Relaxed structures: R-3m TlSbTe2(10-11) on I-42d CuInSe2(110)

4 cells of TlSbTe2(10-11) on 3 of CuInSe2(110), with [01-1-1] along [1-10]; the film is strained by +3.3% and −1.4% in the plane and −0.3% along its normal. The learned potential PET-MAD placed the film on the substrate, for up to three pairs of terminations. DFT then relaxed up to 6 Å on each side of the interface, with the rest of the substrate held and the rest of the film rigid, and the same atoms of each slab alone.

The interface (33 Cu, 33 In, 24 Sb, 66 Se, 48 Te and 24 Tl atoms), relaxed in r2SCAN+rVV10:
228
Lattice="4.7131 6.689 0 -16.5965 6.689 0 0 0 60.48" pbc="T T F"
Se -14.044 7.616 7.851
Se -6.941 7.616 7.851
Se 0.162 7.616 7.851
Se -9.491 4.078 8.018
Se -2.388 4.078 8.018
Se -11.881 10.767 8.018
Cu -4.436 3.074 8.739
In -16.115 6.515 8.723
In -9.012 6.515 8.723
In -1.908 6.515 8.723
Cu -13.929 9.763 8.739
Cu -6.826 9.763 8.739
Cu -13.288 6.815 9.96
Cu -6.184 6.815 9.96
Cu 0.919 6.815 9.96
Se -5.91 4.343 10.064
Se 1.193 4.343 10.064
Se -8.3 11.032 10.064
In -1.187 3.265 10.165
In -10.681 9.954 10.165
In -3.577 9.954 10.165
Se -1.371 0.689 10.296
Se -10.864 7.378 10.296
Se -3.761 7.378 10.296
Se -14.312 7.451 12.064
Se -7.209 7.451 12.064
Se -0.105 7.451 12.064
In -4.744 3.377 12.187
In 2.359 3.377 12.187
Cu -9.502 6.684 12.171
Cu -2.399 6.684 12.171
Cu 4.705 6.684 12.171
In -7.134 10.066 12.187
Se -9.405 4.273 12.322
Se -2.302 4.273 12.322
Se -11.795 10.962 12.322
Se -1.115 0.937 14.112
Se -10.609 7.626 14.112
Se -3.506 7.626 14.112
Cu -8.298 3.344 14.236
Cu -1.195 3.345 14.236
In -13.045 6.689 14.236
In -5.942 6.689 14.236
In 1.161 6.689 14.236
Cu -10.688 10.034 14.236
Se -6.005 4.08 14.359
Se 1.099 4.08 14.359
Se -8.395 10.769 14.359
Se -9.556 4.08 16.158
Se -2.453 4.08 16.158
Se -11.946 10.769 16.158
In 0 0 16.281
Cu -4.747 3.345 16.281
Cu 2.357 3.344 16.281
In -9.493 6.689 16.281
In -2.39 6.689 16.281
Cu -7.137 10.034 16.281
Se -14.16 7.626 16.405
Se -7.057 7.626 16.405
Se 0.046 7.626 16.405
Se -5.862 4.282 18.203
Se 1.241 4.282 18.203
Se -8.252 10.971 18.203
In -8.298 3.344 18.327
In -1.195 3.345 18.327
Cu -13.045 6.689 18.327
Cu -5.942 6.689 18.327
Cu 1.161 6.689 18.327
In -10.688 10.034 18.327
Se -1.258 0.735 18.451
Se -10.751 7.424 18.451
Se -3.648 7.424 18.451
Se -14.303 7.424 20.249
Se -7.2 7.424 20.249
Se -0.096 7.424 20.249
Cu 0 0 20.373
In -4.747 3.345 20.373
In 2.357 3.344 20.373
Cu -9.493 6.689 20.373
Cu -2.39 6.689 20.373
In -7.137 10.034 20.373
Se -9.414 4.282 20.496
Se -2.311 4.282 20.496
Se -11.804 10.971 20.496
Se -1.115 0.937 22.295
Se -10.609 7.626 22.295
Se -3.506 7.626 22.295
Cu -8.298 3.344 22.418
Cu -1.195 3.345 22.418
In -13.045 6.689 22.418
In -5.942 6.689 22.418
In 1.161 6.689 22.418
Cu -10.688 10.034 22.418
Se -6.005 4.08 22.542
Se 1.099 4.08 22.542
Se -8.395 10.769 22.542
Se -9.596 4.085 24.312
Se -2.459 4.082 24.292
Cu -4.708 3.301 24.389
Se -11.897 10.75 24.407
In -11.852 13.359 24.432
Cu 2.38 3.393 24.48
In -9.5 6.705 24.481
In -2.433 6.671 24.461
Cu -7.187 10.03 24.523
Se -7.053 7.621 24.605
Se -0.017 7.614 24.584
Se -14.155 7.657 24.56
In -8.136 3.298 26.318
Se -5.756 4.34 26.279
Se 1.155 4.364 26.338
Se -1.516 0.768 26.401
In -1.243 3.382 26.475
Cu -13.125 6.607 26.481
Se -8.212 10.911 26.535
Cu -5.981 6.736 26.617
Se -10.85 7.431 26.628
Cu 0.88 6.741 26.668
Se -3.622 7.407 26.662
In -10.71 10.059 26.675
Cu -9.117 6.556 27.896
Cu -11.971 12.998 27.88
Se -14.591 7.253 28.229
In 2.123 3.108 28.41
In -4.729 3.317 28.442
Se -9.033 4.29 28.515
Cu -2.234 6.69 28.519
Se -7.1 7.465 28.596
In -6.744 10.015 28.558
Se -2.297 4.248 28.706
Se 0.026 7.466 28.767
Se -12.069 10.835 28.794
Tl -1.325 1.129 29.838
Tl -5.795 5.486 30.277
Te 0.584 3.718 30.784
Te -3.251 7.233 30.909
Te -13.234 7.3 31.187
Te -6.512 10.694 31.354
Sb -3.666 9.986 31.775
Sb -0.07 6.895 32.027
Sb -13.45 10.009 32.069
Sb -10.612 7.049 32.189
Te -4.833 2.99 32.758
Te 2.804 6.541 32.845
Te -7.403 6.318 32.878
Te -10.329 9.841 33.07
Tl -1.609 2.981 33.569
Tl -15.234 6.349 33.62
Tl -4.243 6.143 33.823
Tl -7.191 9.264 33.982
Te -3.872 9.412 34.66
Te -14.493 9.453 34.711
Te -11.471 6.091 34.76
Te -0.858 6.085 34.751
Sb -5.642 2.37 35.697
Sb -8.613 5.715 35.697
Sb 2.042 5.715 35.697
Sb -11.584 9.059 35.697
Te -2.696 1.935 36.674
Te -5.667 5.279 36.674
Te -8.637 8.624 36.674
Te -11.608 11.968 36.674
Tl 0.673 1.738 37.591
Tl -2.297 5.082 37.591
Tl -5.268 8.427 37.591
Tl -8.239 11.771 37.591
Te -9.572 4.875 38.514
Te 1.083 4.875 38.514
Te -12.543 8.22 38.514
Te -1.888 8.22 38.514
Sb -6.631 4.444 39.485
Sb -9.602 7.789 39.485
Sb 1.053 7.789 39.485
Sb -12.573 11.133 39.485
Te -0.714 0.664 40.462
Te -3.685 4.009 40.462
Te -6.656 7.353 40.462
Te -9.627 10.698 40.462
Tl -0.316 3.812 41.379
Tl -13.941 7.156 41.379
Tl -3.287 7.156 41.379
Tl -6.257 10.501 41.379
Te -7.59 3.604 42.301
Te -10.561 6.949 42.301
Te 0.094 6.949 42.301
Te -13.532 10.294 42.301
Sb -4.65 3.174 43.273
Sb -7.62 6.518 43.273
Sb 3.035 6.518 43.273
Sb -10.591 9.863 43.273
Te -1.703 2.738 44.25
Te -4.674 6.083 44.25
Te -7.645 9.427 44.25
Te -10.616 12.772 44.25
Tl 1.666 2.541 45.167
Tl -11.96 5.885 45.167
Tl -1.305 5.885 45.167
Tl -4.276 9.23 45.167
Te -5.609 2.334 46.09
Te -8.579 5.678 46.09
Te 2.075 5.678 46.09
Te -11.55 9.023 46.09
Sb -2.668 1.903 47.061
Sb -5.639 5.248 47.061
Sb -8.61 8.592 47.061
Sb -11.58 11.937 47.061
Te -2.698 4.869 48.041
Te -8.64 11.558 48.041
Te 0.259 1.562 48.07
Te -5.683 8.251 48.07
Tl -9.932 4.768 49.02
Tl 0.723 4.768 49.02
Tl -12.893 8.092 49.038
Tl -2.238 8.092 49.038
Te -9.666 7.926 49.844
Te 0.988 7.926 49.844
Te -6.628 4.518 49.865
Te -12.57 11.207 49.865
Sb -3.597 4.07 50.621
Sb -9.538 10.759 50.621
Sb -0.435 1.007 50.823
Sb -6.377 7.696 50.823
Te -0.726 3.748 51.766
Te -14.404 7.196 51.815
Te -3.749 7.196 51.815
Te -6.668 10.437 51.766
Tl -8.206 3.589 52.617
Tl 2.448 3.589 52.617

The strained slab of R-3m TlSbTe2(10-11) alone (24 Sb, 48 Te and 24 Tl atoms), relaxed in r2SCAN+rVV10:
96
Lattice="4.7131 6.689 0 -16.5965 6.689 0 0 0 35.84" pbc="T T F"
Tl -0.128 0.726 6.74
Tl -6.068 7.415 6.74
Te 0.096 3.805 7.475
Te -13.549 7.224 7.535
Te -2.893 7.225 7.535
Te -5.845 10.494 7.475
Sb -7.947 3.309 8.505
Sb -13.889 9.997 8.505
Sb -10.764 6.933 8.671
Sb -0.109 6.933 8.671
Te -4.692 3.059 9.443
Te -7.688 6.409 9.445
Te 2.968 6.408 9.445
Te -10.633 9.748 9.442
Tl -1.43 2.871 10.208
Tl -7.371 9.56 10.208
Tl -15.05 6.215 10.258
Tl -4.395 6.216 10.258
Te -11.575 6.09 11.274
Te -0.92 6.09 11.274
Te -14.559 9.414 11.271
Te -3.904 9.414 11.271
Sb -5.69 2.386 12.233
Sb -8.661 5.731 12.233
Sb 1.994 5.731 12.233
Sb -11.632 9.075 12.233
Te -2.744 1.951 13.211
Te -5.714 5.295 13.211
Te -8.685 8.64 13.211
Te -11.656 11.984 13.211
Tl 0.625 1.753 14.127
Tl -2.345 5.098 14.127
Tl -5.316 8.442 14.127
Tl -8.287 11.787 14.127
Te -9.62 4.891 15.05
Te 1.035 4.891 15.05
Te -12.591 8.235 15.05
Te -1.936 8.235 15.05
Sb -6.679 4.46 16.021
Sb -9.65 7.804 16.021
Sb 1.005 7.804 16.021
Sb -12.621 11.149 16.021
Te -0.762 0.68 16.999
Te -3.733 4.024 16.999
Te -6.703 7.369 16.999
Te -9.674 10.713 16.999
Tl -0.364 3.827 17.915
Tl -13.989 7.172 17.915
Tl -3.335 7.172 17.915
Tl -6.305 10.516 17.915
Te -7.638 3.62 18.838
Te -10.609 6.965 18.838
Te 0.046 6.965 18.838
Te -13.58 10.309 18.838
Sb -4.697 3.189 19.809
Sb -7.668 6.534 19.809
Sb 2.987 6.534 19.809
Sb -10.639 9.878 19.809
Te -1.751 2.754 20.787
Te -4.722 6.098 20.787
Te -7.693 9.443 20.787
Te -10.664 12.787 20.787
Tl 1.618 2.557 21.703
Tl -12.008 5.901 21.703
Tl -1.353 5.901 21.703
Tl -4.324 9.246 21.703
Te -5.657 2.35 22.626
Te -8.627 5.694 22.626
Te 2.027 5.694 22.626
Te -11.598 9.039 22.626
Sb -2.716 1.919 23.598
Sb -5.686 5.263 23.598
Sb -8.657 8.608 23.598
Sb -11.628 11.952 23.598
Te 0.211 1.578 24.607
Te -2.746 4.884 24.578
Te -5.731 8.267 24.607
Te -8.688 11.573 24.578
Tl -9.98 4.784 25.557
Tl 0.675 4.784 25.557
Tl -12.941 8.108 25.574
Tl -2.286 8.108 25.574
Te -6.676 4.533 26.401
Te -9.714 7.942 26.381
Te 0.941 7.942 26.381
Te -12.618 11.222 26.401
Sb -3.645 4.086 27.158
Sb -9.586 10.775 27.158
Sb -0.483 1.023 27.359
Sb -6.425 7.712 27.359
Te -0.774 3.763 28.303
Te -6.715 10.452 28.303
Te -14.452 7.212 28.351
Te -3.797 7.212 28.351
Tl -8.254 3.605 29.154
Tl 2.401 3.605 29.154

The interface (33 Cu, 33 In, 24 Sb, 66 Se, 48 Te and 24 Tl atoms), relaxed in r2SCAN+rVV10:
228
Lattice="4.7131 6.689 0 -16.5965 6.689 0 0 0 60.48" pbc="T T F"
Se -14.044 7.616 7.924
Se -6.941 7.616 7.924
Se 0.162 7.616 7.924
Se -9.491 4.078 8.091
Se -2.388 4.078 8.091
Se -11.881 10.767 8.091
Cu -4.436 3.074 8.812
In -16.115 6.515 8.795
In -9.012 6.515 8.795
In -1.908 6.515 8.795
Cu -13.929 9.763 8.812
Cu -6.826 9.763 8.812
Cu -13.288 6.815 10.033
Cu -6.184 6.815 10.033
Cu 0.919 6.815 10.033
Se -5.91 4.343 10.136
Se 1.193 4.343 10.136
Se -8.3 11.032 10.136
In -1.187 3.265 10.237
In -10.681 9.954 10.237
In -3.577 9.954 10.237
Se -1.371 0.689 10.368
Se -10.864 7.378 10.368
Se -3.761 7.378 10.368
Se -14.312 7.451 12.137
Se -7.209 7.451 12.137
Se -0.105 7.451 12.137
Cu -9.502 6.684 12.243
Cu -2.399 6.684 12.243
Cu 4.705 6.684 12.243
In -4.744 3.377 12.26
In 2.359 3.377 12.26
In -7.134 10.066 12.26
Se -9.405 4.273 12.394
Se -2.302 4.273 12.394
Se -11.795 10.962 12.394
Se -1.115 0.937 14.185
Se -10.609 7.626 14.185
Se -3.506 7.626 14.185
Cu -8.298 3.344 14.308
Cu -1.195 3.345 14.308
In -13.045 6.689 14.308
In -5.942 6.689 14.308
In 1.161 6.689 14.308
Cu -10.688 10.034 14.308
Se -6.005 4.08 14.432
Se 1.099 4.08 14.432
Se -8.395 10.769 14.432
Se -9.556 4.08 16.23
Se -2.453 4.08 16.23
Se -11.946 10.769 16.23
In 0 0 16.354
Cu -4.747 3.345 16.354
Cu 2.357 3.344 16.354
In -9.493 6.689 16.354
In -2.39 6.689 16.354
Cu -7.137 10.034 16.354
Se -14.16 7.626 16.477
Se -7.057 7.626 16.477
Se 0.046 7.626 16.477
Se -5.862 4.282 18.276
Se 1.241 4.282 18.276
Se -8.252 10.971 18.276
In -8.298 3.344 18.399
In -1.195 3.345 18.399
Cu -13.045 6.689 18.399
Cu -5.942 6.689 18.399
Cu 1.161 6.689 18.399
In -10.688 10.034 18.399
Se -1.258 0.735 18.523
Se -10.751 7.424 18.523
Se -3.648 7.424 18.523
Se -14.303 7.424 20.322
Se -7.2 7.424 20.322
Se -0.096 7.424 20.322
Cu 0 0 20.445
In -4.747 3.345 20.445
In 2.357 3.344 20.445
Cu -9.493 6.689 20.445
Cu -2.39 6.689 20.445
In -7.137 10.034 20.445
Se -9.414 4.282 20.569
Se -2.311 4.282 20.569
Se -11.804 10.971 20.569
Se -1.115 0.937 22.367
Se -10.609 7.626 22.367
Se -3.506 7.626 22.367
Cu -8.298 3.344 22.491
Cu -1.195 3.345 22.491
In -13.045 6.689 22.491
In -5.942 6.689 22.491
In 1.161 6.689 22.491
Cu -10.688 10.034 22.491
Se -6.005 4.08 22.614
Se 1.099 4.08 22.614
Se -8.395 10.769 22.614
Se -9.596 4.097 24.354
Se -2.431 4.058 24.449
Se -11.945 10.762 24.419
In -16.566 6.683 24.516
In -2.39 6.665 24.525
Cu -14.23 10.014 24.525
Cu -4.75 3.411 24.579
In -9.521 6.707 24.556
Se 0.028 7.669 24.598
Cu -7.164 10.036 24.554
Se -14.139 7.623 24.653
Se -7.082 7.632 24.662
Cu 1.258 6.527 26.325
Se -8.276 11.037 26.436
Se 1.291 4.162 26.504
Se -5.922 4.358 26.474
In -3.626 10.029 26.494
Se -3.753 7.404 26.644
In -10.703 10.061 26.617
Se -1.266 0.729 26.671
In -1.19 3.36 26.664
Cu -13.103 6.75 26.657
Cu -6.119 6.774 26.705
Se -10.757 7.439 26.739
Cu -2.268 6.264 28.068
Cu -16.204 6.539 28.099
Se -0.117 7.205 28.119
Cu -9.249 6.639 28.442
In -4.924 3.12 28.534
In -7.12 10.043 28.551
Se -9.355 4.228 28.679
Se -14.147 7.48 28.659
Se -7.048 7.479 28.764
In -14.145 10.084 28.792
Se -11.668 10.988 28.836
Se -2.474 4.082 28.866
Sb 1.264 7.38 30.474
Tl -0.05 0.854 30.809
Sb -10.141 7.097 30.837
Tl -8.72 11.475 30.892
Tl -4.736 8.207 30.951
Te -1.148 8.844 31.136
Te 1.273 4.62 31.167
Te -12.59 8.108 31.752
Tl -2.028 5.304 32.05
Te -10.208 4.567 32.13
Te -8.407 8.55 32.552
Te -10.879 12.122 32.943
Te -2.174 2.218 33.087
Te -5.237 5.621 33.132
Sb -4.949 2.846 34.015
Sb -11.134 9.235 33.989
Sb -8.218 5.726 34.178
Sb 2.593 5.873 34.236
Te -0.234 6.331 34.894
Te -3.292 9.622 35.016
Te -13.967 9.71 34.998
Te -11.021 6.374 35.188
Tl -0.665 3.155 35.908
Tl -14.29 6.5 35.908
Tl -3.635 6.5 35.908
Tl -6.606 9.844 35.908
Te -4.045 3.362 36.831
Te -7.016 6.707 36.831
Te 3.639 6.707 36.831
Te -9.986 10.051 36.831
Sb -6.986 3.793 37.802
Sb -9.957 7.137 37.802
Sb 0.698 7.137 37.802
Sb -12.927 10.482 37.802
Te -9.932 4.228 38.779
Te 0.723 4.228 38.779
Te -12.903 7.573 38.779
Te -2.248 7.573 38.779
Tl 0.325 1.081 39.696
Tl -2.646 4.426 39.696
Tl -5.617 7.77 39.696
Tl -8.588 11.115 39.696
Te -3.056 1.288 40.619
Te -6.027 4.633 40.619
Te -8.997 7.977 40.619
Te -11.968 11.322 40.619
Sb -8.967 5.063 41.59
Sb 1.687 5.063 41.59
Sb -11.938 8.408 41.59
Sb -1.283 8.408 41.59
Te -11.914 5.499 42.568
Te -1.259 5.499 42.568
Te -14.885 8.843 42.568
Te -4.23 8.843 42.568
Tl -1.657 2.352 43.484
Tl -4.628 5.696 43.484
Tl -7.599 9.041 43.484
Tl -10.57 12.385 43.484
Te -5.037 2.559 44.407
Te -8.008 5.903 44.407
Te 2.647 5.903 44.407
Te -10.979 9.248 44.407
Sb -10.949 6.334 45.378
Sb -0.294 6.334 45.378
Sb -13.92 9.678 45.378
Sb -3.265 9.678 45.378
Te -0.27 3.425 46.356
Te -13.896 6.769 46.356
Te -3.241 6.769 46.356
Te -6.212 10.114 46.356
Tl -0.668 0.278 47.272
Tl -3.639 3.622 47.272
Tl -6.61 6.967 47.272
Tl -9.581 10.311 47.272
Te -9.865 7.121 48.217
Te 0.79 7.121 48.217
Te -6.95 3.797 48.323
Te -12.892 10.486 48.323
Sb -9.811 4.157 49.161
Sb 0.844 4.157 49.161
Sb -12.977 7.58 49.215
Sb -2.323 7.58 49.215
Te 0.802 1.236 50.055
Te -2.217 4.576 50.13
Te -5.14 7.925 50.055
Te -8.159 11.265 50.13
Tl -2.687 1.289 51.162
Tl -5.496 4.937 51.187
Tl -8.629 7.978 51.162
Tl -11.438 11.626 51.187
Te -9.008 4.748 52.001
Te 1.647 4.748 52.001
Te -11.915 8.255 51.977
Te -1.26 8.255 51.977
Sb -11.64 5.529 52.55
Sb -0.985 5.529 52.55

The strained slab of R-3m TlSbTe2(10-11) alone (24 Sb, 48 Te and 24 Tl atoms), relaxed in r2SCAN+rVV10:
96
Lattice="4.7131 6.689 0 -16.5965 6.689 0 0 0 35.84" pbc="T T F"
Sb -9.272 7.904 6.981
Sb 1.384 7.902 6.981
Te -11.906 8.66 7.525
Te -1.25 8.659 7.525
Te -9.03 5.171 7.557
Te 1.624 5.17 7.558
Tl 1.207 1.865 8.411
Tl -12.273 5.487 8.42
Tl -1.618 5.487 8.422
Tl -4.734 8.554 8.41
Te -2.123 2.198 9.374
Te -5.104 5.526 9.42
Te -8.065 8.888 9.375
Te -11.047 12.215 9.42
Sb -7.918 5.873 10.297
Sb 2.737 5.872 10.297
Sb -5.132 2.62 10.363
Sb -11.074 9.309 10.363
Te -13.942 9.688 11.201
Te -3.286 9.689 11.201
Te -10.998 6.336 11.316
Te -0.344 6.336 11.316
Tl -0.667 3.146 12.237
Tl -14.293 6.491 12.237
Tl -3.638 6.491 12.237
Tl -6.609 9.835 12.237
Te -4.048 3.353 13.16
Te -7.018 6.698 13.16
Te 3.636 6.698 13.16
Te -9.989 10.042 13.16
Sb -6.988 3.784 14.131
Sb -9.959 7.129 14.131
Sb 0.696 7.129 14.131
Sb -12.93 10.473 14.131
Te -9.935 4.22 15.108
Te 0.72 4.22 15.108
Te -12.906 7.564 15.108
Te -2.251 7.564 15.108
Tl 0.322 1.072 16.025
Tl -2.649 4.417 16.025
Tl -5.62 7.761 16.025
Tl -8.591 11.106 16.025
Te -3.058 1.279 16.948
Te -6.029 4.624 16.948
Te -9 7.968 16.948
Te -11.971 11.313 16.948
Sb -8.97 5.055 17.919
Sb 1.685 5.055 17.919
Sb -11.941 8.399 17.919
Sb -1.286 8.399 17.919
Te -11.916 5.49 18.897
Te -1.262 5.49 18.897
Te -14.887 8.835 18.897
Te -4.233 8.835 18.897
Tl -1.66 2.343 19.813
Tl -4.631 5.688 19.813
Tl -7.602 9.032 19.813
Tl -10.572 12.377 19.813
Te -5.04 2.55 20.736
Te -8.011 5.894 20.736
Te 2.644 5.894 20.736
Te -10.982 9.239 20.736
Sb -10.952 6.325 21.707
Sb -0.297 6.325 21.707
Sb -13.923 9.67 21.707
Sb -3.268 9.67 21.707
Te -0.273 3.416 22.685
Te -13.898 6.761 22.685
Te -3.243 6.761 22.685
Te -6.214 10.105 22.685
Tl -3.642 3.614 23.601
Tl -6.612 6.958 23.601
Tl 4.042 6.958 23.601
Tl -9.583 10.303 23.601
Te -9.868 7.112 24.546
Te 0.787 7.112 24.546
Te -6.953 3.788 24.652
Te -12.895 10.477 24.652
Sb -9.814 4.149 25.49
Sb 0.841 4.149 25.49
Sb -12.98 7.572 25.544
Sb -2.325 7.572 25.544
Te 0.799 1.227 26.384
Te -5.143 7.916 26.384
Te -2.22 4.568 26.459
Te -8.162 11.257 26.459
Tl -2.69 1.28 27.491
Tl -5.499 4.928 27.515
Tl -8.632 7.969 27.491
Tl -11.44 11.617 27.515
Te -9.011 4.739 28.33
Te 1.644 4.739 28.33
Te -11.918 8.246 28.306
Te -1.263 8.246 28.306
Sb -11.643 5.52 28.879
Sb -0.988 5.52 28.879
